Relaxed structures from a DFT study of these cases:
- bis(tert-butylimido)bis(dimethylamido)molybdenum adsorbed on a full inhibitor layer of butanal (bound by butanal → C4H7O* + ½ H2; 5.9 per nm²) on bare Mo(110)
- the reaction Mo(NtBu)2(NMe2)2 → Mo(NtBu)2(NMe2)* + NMe2* (Mo(NtBu)2(NMe2)2 = bis(tert-butylimido)bis(dimethylamido)molybdenum) at a full inhibitor layer of butanal (bound by butanal → C4H7O* + ½ H2; 5.9 per nm²) on bare Mo(110)
- the reaction Mo(NtBu)2(NMe2)2 → Mo(NtBu)(NMe2)2* + NtBu* (Mo(NtBu)2(NMe2)2 = bis(tert-butylimido)bis(dimethylamido)molybdenum) at a full inhibitor layer of butanal (bound by butanal → C4H7O* + ½ H2; 5.9 per nm²) on bare Mo(110)
- the reaction [C4H7O]* + Mo(NtBu)2(NMe2)2 → NMe2* + [C4H7O]Mo(NtBu)2(NMe2)* (Mo(NtBu)2(NMe2)2 = bis(tert-butylimido)bis(dimethylamido)molybdenum) at a full inhibitor layer of butanal (bound by butanal → C4H7O* + ½ H2; 5.9 per nm²) on bare Mo(110)
- bis(tert-butylimido)bis(dimethylamido)molybdenum adsorbed on a full inhibitor layer of butanal (bound by butanal → C4H7O* + ½ H2; 5.9 per nm²), less one molecule per cell, on bare Mo(110)
- the reaction Mo(NtBu)2(NMe2)2 → Mo(NtBu)2(NMe2)* + NMe2* (Mo(NtBu)2(NMe2)2 = bis(tert-butylimido)bis(dimethylamido)molybdenum) at a full inhibitor layer of butanal (bound by butanal → C4H7O* + ½ H2; 5.9 per nm²), less one molecule per cell, on bare Mo(110)
- the reaction [C4H7O]* + Mo(NtBu)2(NMe2)2 → NMe2* + [C4H7O]Mo(NtBu)2(NMe2)* (Mo(NtBu)2(NMe2)2 = bis(tert-butylimido)bis(dimethylamido)molybdenum) at a full inhibitor layer of butanal (bound by butanal → C4H7O* + ½ H2; 5.9 per nm²), less one molecule per cell, on bare Mo(110)
- the reaction Mo(NtBu)2(NMe2)2 → Mo(NtBu)(NMe2)2* + NtBu* (Mo(NtBu)2(NMe2)2 = bis(tert-butylimido)bis(dimethylamido)molybdenum) at a full inhibitor layer of butanal (bound by butanal → C4H7O* + ½ H2; 5.9 per nm²), less one molecule per cell, on bare Mo(110)

They can include metastable forms and reference structures, such as a clean host or a free molecule. Learned potentials proposed many of the starting structures, and made any amorphous part.

A slab (C48H93Mo89N4O9), relaxed in r2SCAN+rVV10 with the first 44 atoms held:
243
Lattice="12.9631 0 0 -6.1003 11.8623 0 0 0 32.5" pbc="T T F"
Mo 6.482 0 6
Mo 9.15 0.539 6
Mo 11.819 1.078 6
Mo 1.525 1.618 6
Mo 4.194 2.157 6
Mo 6.863 2.696 6
Mo 9.532 3.235 6
Mo -0.762 3.774 6
Mo 1.906 4.314 6
Mo 4.575 4.853 6
Mo 7.244 5.392 6
Mo -3.05 5.931 6
Mo -0.381 6.47 6
Mo 2.288 7.01 6
Mo 4.957 7.549 6
Mo 7.625 8.088 6
Mo -2.669 8.627 6
Mo 0 9.166 6
Mo 2.669 9.706 6
Mo 5.338 10.245 6
Mo -4.957 10.784 6
Mo -2.288 11.323 6
Mo 0 0 8.223
Mo 2.669 0.539 8.223
Mo 5.338 1.078 8.223
Mo 8.007 1.618 8.223
Mo 10.676 2.157 8.223
Mo 0.381 2.696 8.223
Mo 3.05 3.235 8.223
Mo 5.719 3.774 8.223
Mo 8.388 4.314 8.223
Mo -1.906 4.853 8.223
Mo 0.763 5.392 8.223
Mo 3.431 5.931 8.223
Mo 6.1 6.47 8.223
Mo 8.769 7.01 8.223
Mo -1.525 7.549 8.223
Mo 1.144 8.088 8.223
Mo 3.813 8.627 8.223
Mo 6.482 9.166 8.223
Mo -3.813 9.706 8.223
Mo -1.144 10.245 8.223
Mo 1.525 10.784 8.223
Mo 4.194 11.323 8.223
Mo 11.815 1.069 10.449
Mo 1.516 1.592 10.413
Mo 4.181 2.16 10.43
Mo 9.545 3.235 10.385
Mo 1.899 4.299 10.449
Mo 2.288 7.029 10.429
Mo 7.628 8.091 10.447
Mo 0.003 9.187 10.413
Mo 5.317 10.238 10.441
Mo -4.962 10.767 10.401
Mo -2.294 11.327 10.45
Mo 6.473 -0.001 10.472
Mo 9.13 0.522 10.492
Mo 6.861 2.686 10.508
Mo -0.755 3.771 10.472
Mo 4.6 4.854 10.495
Mo 7.252 5.395 10.493
Mo 9.91 5.919 10.473
Mo -0.377 6.46 10.499
Mo 4.966 7.546 10.487
Mo -2.663 8.613 10.474
Mo 2.674 9.721 10.461
Mo 2.67 0.524 12.544
Mo 10.636 2.184 12.538
Mo 2.971 3.136 12.547
Mo -0.046 0.093 12.559
Mo 7.964 1.739 12.614
Mo 3.413 5.898 12.572
Mo -1.445 7.617 12.589
Mo 1.159 8.008 12.64
Mo 6.51 9.141 12.599
Mo -3.81 9.706 12.623
Mo -1.169 10.182 12.632
Mo 5.254 1.044 12.735
Mo 0.394 2.686 12.701
Mo 5.569 3.796 12.706
Mo 8.467 4.275 12.659
Mo -1.975 4.762 12.712
Mo 0.817 5.41 12.675
Mo 6.304 6.547 12.73
Mo 8.752 7.023 12.704
Mo 3.789 8.59 12.671
Mo 1.538 10.711 12.669
Mo 4.242 11.37 12.748
O 7.099 0.457 14.025
O 3.849 4.304 14.047
O -2.378 6.457 14.126
O -0.214 4.314 14.222
O 3.809 7.163 14.23
O 10.525 0.945 14.308
O 6.213 5.111 14.277
O -3.995 8.55 14.319
O 3.026 10.556 14.293
C 11.723 0.282 14.523
C -0.062 1.166 14.545
C 2.583 7.766 14.52
H -0.446 10.453 14.546
C 7.528 4.786 14.613
C 1.398 6.918 14.612
C 7.764 9.156 14.595
H 6.795 2.852 14.717
C 7.773 3.35 14.684
C 6.599 8.306 14.743
C -1.066 11.413 14.662
C 5.927 0.672 14.75
H -0.462 2.156 14.805
H 1.709 5.865 14.758
H 6.931 7.266 14.891
H -4.458 11.824 15.013
H 2.68 8.539 15.278
H -5.11 10.005 15.272
H 5.572 11.367 15.285
H 1.798 1.649 15.416
C 3.833 4.289 15.419
H 7.929 5.446 15.381
C -2.747 6.333 15.432
C 1.099 0.807 15.451
H 3.928 2.243 15.512
C 0.179 4.154 15.528
H 0.097 8.368 15.507
H 4.655 9.01 15.45
H -2.816 10.503 15.529
H 6.045 1.294 15.635
H 1.251 3.987 15.641
C 3.026 10.852 15.611
H 8.807 1.742 15.651
H 9.687 3.231 15.682
H 9.807 5.354 15.652
H -0.438 6.719 15.669
C 0.443 7.348 15.707
C 8.679 2.819 15.78
C 5.618 8.701 15.847
C -2.074 11.265 15.786
H 3.483 0.34 15.9
H 3.793 5.28 15.854
H 3.973 11.205 15.991
C 3.863 3.151 16.105
H -2.239 8.237 16.128
H 1.045 10.357 16.069
H 5.09 6.673 16.334
H -1.705 4.288 16.406
C -2.649 7.264 16.378
H 6.018 9.579 16.373
C 2.001 10.698 16.451
C -0.646 4.144 16.573
C 0.756 0.495 16.904
C 5.404 7.577 16.854
H 6.955 11.494 16.999
C 1.054 7.269 17.103
H -0.95 9.938 17.116
C -1.433 10.92 17.132
C 8.108 3.09 17.172
H 1.89 7.963 17.224
H 7.103 2.664 17.267
H 1.424 6.26 17.299
H 0.258 1.347 17.37
H 8.022 4.16 17.381
H 6.324 7.343 17.395
H -0.674 11.655 17.405
H 1.662 0.273 17.476
H 8.175 8.424 17.519
C 3.812 3.018 17.59
H 4.636 7.839 17.588
H 9.276 6.1 17.823
C -3.132 7.043 17.773
H 9.956 0.415 17.909
H 4.637 2.37 17.916
H 2.905 2.458 17.861
H 8.733 2.639 17.947
H 0.306 7.508 17.864
H -2.183 10.912 17.929
C 2.098 11 17.916
C -0.212 4.014 17.999
H 0.789 3.57 18.054
H 3.037 4.99 18.07
H 4.793 4.864 18.165
H 4.207 10.579 18.242
H 1.4 11.812 18.163
C -4.01 8.202 18.252
C 3.858 4.33 18.357
H -0.119 5.017 18.439
H -3.417 9.11 18.385
C 3.485 11.382 18.415
H 11.6 2.216 18.454
H -2.283 6.933 18.463
H 1.73 10.133 18.482
C -1.21 3.224 18.844
H 10.782 3.726 18.843
H 8.471 7.977 19.206
H 3.78 4.157 19.432
H 6.173 1.249 19.484
H 1.503 1.553 19.542
H -1.264 8.809 19.496
H 3.463 11.589 19.487
H -5.241 11.112 19.553
H -0.875 3.141 19.879
H 7.352 2.453 20.039
H 5.616 2.805 20.12
H 0.061 7.801 20.118
C 6.367 2.021 20.231
C -0.526 8.705 20.295
H 0.14 9.569 20.254
C 1.869 1.489 20.576
C -4.957 11.056 20.613
H 2.738 2.138 20.68
H -4.646 10.035 20.833
N 2.216 0.123 20.909
H -2.935 7.531 20.919
H 1.165 11.431 21.036
H 1.068 1.876 21.225
H 7.105 11.277 21.205
H -1.624 6.501 21.523
C 6.307 1.415 21.636
H 8.387 0.792 21.663
C -2.173 7.431 21.693
C -1.22 8.633 21.657
C 7.396 0.349 21.788
N 5.006 0.832 21.833
N -1.989 9.831 21.867
Mo -2.383 11.528 22.101
H 7.473 3 22.557
H 5.72 3.271 22.593
C 6.503 2.515 22.687
H -2.67 7.369 22.662
H 0.399 7.581 22.654
H 0.514 9.351 22.737
C -0.174 8.504 22.77
H 1.238 11.753 22.777
H 6.456 2.091 23.691
H -0.661 8.493 23.747
N -2.905 11.713 23.987
H 3.723 1.877 24.101
H -3.454 9.707 24.242
C 3.318 1.087 24.732
C -3.419 10.636 24.808
H 2.342 1.417 25.114
H -4.433 10.861 25.167
H 3.983 0.958 25.599
H -2.785 10.485 25.694

A slab (C48H93Mo89N4O9), relaxed in r2SCAN+rVV10 with the first 44 atoms held:
243
Lattice="12.9631 0 0 -6.1003 11.8623 0 0 0 32.5" pbc="T T F"
Mo 6.482 0 6
Mo 9.15 0.539 6
Mo 11.819 1.078 6
Mo 1.525 1.618 6
Mo 4.194 2.157 6
Mo 6.863 2.696 6
Mo 9.532 3.235 6
Mo -0.762 3.774 6
Mo 1.906 4.314 6
Mo 4.575 4.853 6
Mo 7.244 5.392 6
Mo -3.05 5.931 6
Mo -0.381 6.47 6
Mo 2.288 7.01 6
Mo 4.957 7.549 6
Mo 7.625 8.088 6
Mo -2.669 8.627 6
Mo 0 9.166 6
Mo 2.669 9.706 6
Mo 5.338 10.245 6
Mo -4.957 10.784 6
Mo -2.288 11.323 6
Mo 0 0 8.223
Mo 2.669 0.539 8.223
Mo 5.338 1.078 8.223
Mo 8.007 1.618 8.223
Mo 10.676 2.157 8.223
Mo 0.381 2.696 8.223
Mo 3.05 3.235 8.223
Mo 5.719 3.774 8.223
Mo 8.388 4.314 8.223
Mo -1.906 4.853 8.223
Mo 0.763 5.392 8.223
Mo 3.431 5.931 8.223
Mo 6.1 6.47 8.223
Mo 8.769 7.01 8.223
Mo -1.525 7.549 8.223
Mo 1.144 8.088 8.223
Mo 3.813 8.627 8.223
Mo 6.482 9.166 8.223
Mo -3.813 9.706 8.223
Mo -1.144 10.245 8.223
Mo 1.525 10.784 8.223
Mo 4.194 11.323 8.223
Mo 1.517 1.589 10.418
Mo 4.18 2.162 10.43
Mo 9.546 3.232 10.381
Mo 2.288 7.027 10.431
Mo 7.63 8.091 10.445
Mo 0.004 9.187 10.412
Mo 5.319 10.239 10.44
Mo -4.962 10.765 10.405
Mo -2.295 11.326 10.45
Mo 6.473 -0.001 10.469
Mo 9.128 0.522 10.494
Mo 11.817 1.066 10.454
Mo 6.861 2.686 10.507
Mo -0.753 3.769 10.469
Mo 1.898 4.299 10.452
Mo 4.598 4.854 10.494
Mo 7.251 5.399 10.491
Mo 9.911 5.916 10.469
Mo -0.375 6.461 10.499
Mo 4.966 7.548 10.484
Mo -2.664 8.611 10.475
Mo 2.674 9.722 10.463
Mo 2.668 0.524 12.544
Mo 10.636 2.188 12.531
Mo -0.049 0.095 12.574
Mo 7.96 1.743 12.613
Mo 2.968 3.136 12.553
Mo 8.464 4.268 12.649
Mo 3.411 5.891 12.578
Mo -1.446 7.614 12.582
Mo 1.165 8.013 12.645
Mo 6.507 9.144 12.603
Mo -3.813 9.7 12.629
Mo -1.167 10.18 12.63
Mo 5.253 1.051 12.726
Mo 0.396 2.689 12.71
Mo 5.572 3.799 12.704
Mo -1.965 4.757 12.695
Mo 0.815 5.411 12.68
Mo 6.295 6.548 12.716
Mo 8.749 7.021 12.706
Mo 3.806 8.581 12.659
Mo 1.538 10.712 12.675
Mo 4.24 11.366 12.757
O 7.084 0.467 14.024
O 3.856 4.298 14.056
O -2.414 6.445 14.083
O -0.203 4.314 14.235
O 3.819 7.174 14.229
O 10.501 0.965 14.298
O 6.225 5.121 14.272
O -4.016 8.529 14.324
O 3 10.59 14.311
C 11.695 0.298 14.527
C 2.597 7.782 14.521
H -0.458 10.458 14.528
C -0.086 1.178 14.558
C 7.543 4.804 14.603
C 1.414 6.937 14.629
C 7.755 9.147 14.612
C -1.083 11.42 14.645
C 5.912 0.675 14.748
H 6.809 2.871 14.735
C 7.788 3.368 14.693
H -0.486 2.171 14.806
H 1.728 5.884 14.764
C 6.573 8.327 14.766
H 6.857 7.278 14.93
H -4.516 11.818 15.082
H 2.7 8.564 15.269
H -5.102 9.999 15.283
H 5.531 11.394 15.298
C 3.9 4.29 15.427
H 7.952 5.475 15.358
C -2.716 6.3 15.405
H 4.647 9.127 15.421
C 1.052 0.818 15.493
H 1.767 1.646 15.452
H 3.868 2.241 15.539
C 0.208 4.168 15.538
H -2.844 10.503 15.467
H 6.022 1.302 15.631
H 1.285 4.029 15.642
H 9.889 5.307 15.643
H 0.126 8.377 15.559
C 2.979 10.909 15.623
H 8.781 1.765 15.705
H 9.712 3.223 15.675
H -0.392 6.723 15.739
C 8.691 2.849 15.798
C 0.486 7.36 15.751
C 5.591 8.79 15.842
C -2.105 11.257 15.751
H 3.453 0.331 15.876
H 3.951 5.283 15.854
H -2.241 8.225 16.04
H 3.913 11.293 16.006
C 3.897 3.157 16.123
H 1.005 10.38 16.064
C -2.591 7.241 16.333
H 6.02 9.667 16.346
H -1.671 4.254 16.43
H 4.866 6.847 16.416
C 1.946 10.75 16.453
C -0.607 4.144 16.591
C 0.679 0.544 16.947
C 5.31 7.721 16.889
H 6.855 11.562 17.049
C 1.143 7.288 17.128
H -0.985 9.909 17.063
C -1.489 10.879 17.099
C 8.143 3.192 17.184
H 1.971 7.995 17.221
H 7.122 2.812 17.296
H 1.538 6.284 17.308
H 0.196 1.418 17.388
H 8.101 4.271 17.353
H 6.226 7.397 17.389
H -0.755 11.621 17.421
H 1.57 0.31 17.539
C 3.96 3.042 17.609
H 4.618 8.087 17.654
C -2.889 7.011 17.773
H 8.129 7.96 17.842
H 9.867 0.514 17.912
H 4.782 2.361 17.871
H 9.677 6 17.919
H 0.421 7.513 17.919
H -2.262 10.821 17.869
C 2.011 11.093 17.91
H 3.057 2.527 17.968
H 8.753 2.747 17.975
C -0.163 4.057 18.019
H 5.054 4.863 18.037
H 7.41 0.051 18.122
H 0.828 3.594 18.086
H -3.497 9.061 18.132
H 3.304 5.04 18.161
H -1.952 7.055 18.345
C -3.86 8.05 18.327
H 4.115 10.683 18.267
C 4.137 4.358 18.351
H -0.047 5.073 18.418
C 3.39 11.487 18.424
H 1.63 10.245 18.495
H 11.632 2.296 18.578
C -1.173 3.327 18.901
H 10.823 3.835 18.862
H 6.507 9.683 19.057
H 4.194 4.194 19.429
H -3.991 7.953 19.405
H -1.532 8.887 19.515
H 3.356 11.708 19.492
H 3.948 0.523 19.703
H 1.562 1.496 19.676
H -0.848 3.311 19.942
H 6.796 11.153 20.014
H 6.804 7.503 20.11
C 6.463 10.118 20.068
H 0.117 8.741 20.151
C -0.889 9.112 20.365
H 5.408 10.107 20.379
H 4.525 2.009 20.481
H 2.151 2.97 20.47
H -0.846 10.195 20.48
C 1.77 1.959 20.642
H -2.14 6.662 20.646
C 4.104 1.018 20.663
N 7.284 9.364 20.99
C 6.863 7.982 21.098
H 4.825 0.435 21.239
H 0.833 2.027 21.196
H -0.479 6.541 21.258
C 2.785 1.123 21.431
C -1.478 6.934 21.469
H 5.868 7.91 21.561
C -1.435 8.459 21.639
N -3.887 11.682 21.63
H 7.562 7.411 21.713
N -2.77 8.934 21.9
Mo -4.158 10.004 22.065
H -1.852 6.461 22.379
H 3.457 2.762 22.689
H 0.479 8.468 22.668
C 3.03 1.762 22.804
C -0.54 8.828 22.829
H -0.515 9.912 22.955
H 3.721 1.15 23.385
H 2.093 1.844 23.357
H -0.924 8.383 23.748
H -5.936 11.567 23.756
N -4.629 9.936 23.972
H -3.41 8.334 24.536
C -5.5 10.946 24.539
C -4.047 9.089 24.99
H 6.641 10.481 25.1
H -4.954 11.603 25.233
H 8.132 8.581 25.569
H -3.446 9.676 25.701

A slab (C44H86Mo89N4O8), relaxed in r2SCAN+rVV10 with the first 44 atoms held:
231
Lattice="12.9631 0 0 -6.1003 11.8623 0 0 0 32.5" pbc="T T F"
Mo 6.482 0 6
Mo 9.15 0.539 6
Mo 11.819 1.078 6
Mo 1.525 1.618 6
Mo 4.194 2.157 6
Mo 6.863 2.696 6
Mo 9.532 3.235 6
Mo -0.762 3.774 6
Mo 1.906 4.314 6
Mo 4.575 4.853 6
Mo 7.244 5.392 6
Mo -3.05 5.931 6
Mo -0.381 6.47 6
Mo 2.288 7.01 6
Mo 4.957 7.549 6
Mo 7.625 8.088 6
Mo -2.669 8.627 6
Mo 0 9.166 6
Mo 2.669 9.706 6
Mo 5.338 10.245 6
Mo -4.957 10.784 6
Mo -2.288 11.323 6
Mo 0 0 8.223
Mo 2.669 0.539 8.223
Mo 5.338 1.078 8.223
Mo 8.007 1.618 8.223
Mo 10.676 2.157 8.223
Mo 0.381 2.696 8.223
Mo 3.05 3.235 8.223
Mo 5.719 3.774 8.223
Mo 8.388 4.314 8.223
Mo -1.906 4.853 8.223
Mo 0.763 5.392 8.223
Mo 3.431 5.931 8.223
Mo 6.1 6.47 8.223
Mo 8.769 7.01 8.223
Mo -1.525 7.549 8.223
Mo 1.144 8.088 8.223
Mo 3.813 8.627 8.223
Mo 6.482 9.166 8.223
Mo -3.813 9.706 8.223
Mo -1.144 10.245 8.223
Mo 1.525 10.784 8.223
Mo 4.194 11.323 8.223
Mo 1.519 1.587 10.437
Mo 4.176 2.167 10.428
Mo 9.54 3.227 10.379
Mo 9.897 5.911 10.416
Mo 2.294 7.029 10.436
Mo -2.647 8.615 10.444
Mo 0.006 9.189 10.408
Mo -4.959 10.764 10.417
Mo 6.472 0.001 10.462
Mo 9.129 0.521 10.494
Mo 11.819 1.064 10.463
Mo 6.866 2.69 10.507
Mo -0.751 3.769 10.466
Mo 1.899 4.309 10.473
Mo 4.599 4.853 10.492
Mo 7.249 5.39 10.494
Mo -0.373 6.464 10.474
Mo 4.966 7.557 10.489
Mo 7.643 8.098 10.457
Mo 2.678 9.727 10.47
Mo 5.326 10.236 10.46
Mo -2.303 11.32 10.456
Mo 10.634 2.151 12.523
Mo -1.505 7.538 12.507
Mo -0.023 0.079 12.62
Mo 2.664 0.528 12.553
Mo 7.955 1.764 12.623
Mo 2.96 3.151 12.574
Mo -1.919 4.764 12.615
Mo 3.421 5.936 12.604
Mo 8.813 6.994 12.627
Mo 1.156 8.04 12.621
Mo 6.547 9.113 12.645
Mo -1.152 10.198 12.587
Mo 5.264 1.086 12.694
Mo 5.571 3.818 12.703
Mo 8.523 4.315 12.68
Mo 0.774 5.452 12.683
Mo 6.263 6.539 12.694
Mo 3.792 8.564 12.684
Mo -3.822 9.638 12.696
Mo 1.525 10.734 12.679
Mo 0.412 2.681 12.757
Mo 4.241 11.368 12.763
O 7.036 0.478 14.038
O 3.851 4.333 14.052
O -0.38 4.372 14.131
O 10.462 0.972 14.303
O 6.275 5.115 14.27
O 3.683 7.204 14.312
O 2.994 10.574 14.308
O -3.861 8.307 14.355
C 11.657 0.318 14.549
H -0.589 10.489 14.465
C -0.109 1.173 14.616
C 7.593 4.783 14.614
C 1.248 6.99 14.635
C 2.458 7.798 14.572
C 7.935 9.003 14.624
C -1.184 11.485 14.552
C 5.853 0.686 14.737
H -0.508 2.204 14.71
H 6.813 2.874 14.683
C 7.81 3.339 14.691
C 6.673 8.261 14.733
H 1.504 5.925 14.82
H 6.894 7.201 14.914
H -3.276 11.265 15.003
H 2.54 8.606 15.294
H 5.488 11.414 15.321
C 3.842 4.361 15.422
H -2.447 5.075 15.413
H 8.021 5.437 15.376
H 4.755 9.074 15.4
H -4.874 9.801 15.353
C -0.482 4.452 15.497
H -0.735 7.104 15.497
H 0.143 8.609 15.462
C -2.32 11.354 15.541
H 5.921 1.322 15.617
H 3.608 2.328 15.587
C 2.943 10.882 15.624
H 1.708 1.465 15.715
H 8.69 1.693 15.739
C 0.257 7.54 15.653
C 0.776 0.908 15.825
C 8.62 2.776 15.848
H 9.651 3.136 15.823
H 3.973 5.358 15.822
C 5.717 8.776 15.814
H -2.158 9.221 15.874
H -5.055 11.711 15.856
H 0.439 4.199 16.021
H 0.919 10.483 15.963
H 3.886 11.199 16.049
H 3.71 0.401 16.146
C 3.705 3.255 16.145
C -1.62 4.816 16.08
H 6.15 9.681 16.259
C 1.863 10.785 16.403
H 5.013 6.857 16.473
C -2.162 10.143 16.457
C 5.48 7.741 16.905
H -1.231 10.206 17.028
C 0.092 1.283 17.138
H -0.201 2.336 17.139
C 0.725 7.328 17.092
H 6.923 2.756 17.208
C 7.961 3.106 17.19
H 1.705 7.788 17.248
H -2.988 10.085 17.17
H 12.142 0.699 17.286
H 0.817 6.264 17.322
H 7.938 4.182 17.38
H 9.346 6.212 17.363
H 6.42 7.426 17.367
C -1.867 4.942 17.546
C 3.732 3.187 17.635
H -2.119 7.108 17.574
H 4.825 8.127 17.692
H 0.03 7.771 17.811
H 4.543 2.506 17.932
H 10.521 4.074 17.893
C -2.655 6.209 17.883
C 1.854 11.125 17.86
H 7.243 0.086 18.023
H 9.711 0.539 17.963
H 0.738 1.106 18.003
H 8.487 2.628 18.022
H 2.816 2.699 17.995
H 4.867 4.987 18.044
H -0.922 4.918 18.097
H 3.118 5.224 18.077
C 3.92 4.526 18.333
H 3.932 10.705 18.332
H 7.599 8.975 18.373
H 1.438 10.277 18.422
H 6.728 10.521 18.457
C 3.203 11.511 18.45
H -4.49 10.48 18.734
H 3.947 0.369 18.865
C 7.54 9.934 18.891
H -2.851 6.278 18.955
H 0.801 3.54 19.153
H 11.661 2.267 19.299
H 3.922 4.406 19.417
H -0.711 11.34 19.393
H 3.111 11.727 19.517
H -2.326 10.675 19.686
C -1.741 11.596 19.652
H 5.817 8.174 20.126
H 4.798 2.398 20.193
C 0.915 3.389 20.238
H 5.145 9.81 20.257
C 11.853 2.098 20.368
C 7.307 9.732 20.392
H 1.978 3.393 20.474
H 8.298 7.805 20.525
H 11.438 1.128 20.638
C 5.915 9.136 20.635
H 6.204 1.466 20.735
N 0.309 2.144 20.655
H 0.444 4.25 20.737
H -3.589 9.194 20.769
H 11.309 2.874 20.928
C 4.304 0.449 21.004
C 5.164 1.717 20.962
C 8.376 8.8 20.97
N -5.587 11.018 21.035
N 2.946 0.824 21.303
Mo 1.219 0.667 21.589
H 5.748 8.984 21.703
H 5.131 2.232 21.923
H -0.258 11.079 21.914
H 8.255 8.711 22.052
C -1.291 11.376 22.11
H -1.912 10.481 22.159
H 4.766 0.015 23.078
N 0.937 0.739 23.535
H 6.197 11.254 23.57
H 2.547 2.04 23.86
C 12.871 0.016 24.252
C 1.769 1.526 24.422
H 12.178 0.707 24.754
H 1.176 2.278 24.961
H -5.752 11.236 25.029
H 2.252 0.887 25.176
